Relaxed crystal structures

Pr12Ni5Tl (Immm), relaxed in r2SCAN:
{"group": "Immm", "cell": {"a": 9.689, "b": 10.017, "c": 10.354}, "sites": [["Pr", "8l", 0, 0.1896, 0.2009], ["Pr", "8m", 0.3066, 0, 0.3242], ["Pr", "8n", 0.3042, 0.1799, 0], ["Ni", "2a", 0, 0, 0], ["Ni", "4g", 0, 0.372, 0], ["Ni", "4j", 0.5, 0, 0.1249], ["Tl", "2c", 0.5, 0.5, 0]]}

Pr4Sc3Ni3 (P63mc), relaxed in r2SCAN:
{"group": "P6_3mc", "cell": {"a": 9.541, "c": 6.072}, "sites": [["Pr", "2b", "1/3", "2/3", 0.04], ["Pr", "6c", 0.5362, 0.4638, 0.0418], ["Sc", "6c", 0.1165, 0.8835, 0.2117], ["Ni", "6c", 0.8199, 0.1801, 0.3103]]}

Pr4Th3Ni3 (P63mc), relaxed in r2SCAN:
{"group": "P6_3mc", "cell": {"a": 9.916, "c": 6.284}, "sites": [["Pr", "2b", "1/3", "2/3", 0.05], ["Pr", "6c", 0.5396, 0.4604, 0.0671], ["Th", "6c", 0.1255, 0.8745, 0.2533], ["Ni", "6c", 0.8224, 0.1776, 0.3114]]}

Pr4Y3Ni3 (P63mc), relaxed in r2SCAN:
{"group": "P6_3mc", "cell": {"a": 9.851, "c": 6.249}, "sites": [["Pr", "2b", "1/3", "2/3", 0.05], ["Pr", "6c", 0.5366, 0.4634, 0.0725], ["Y", "6c", 0.1229, 0.8771, 0.2544], ["Ni", "6c", 0.8132, 0.1868, 0.3205]]}
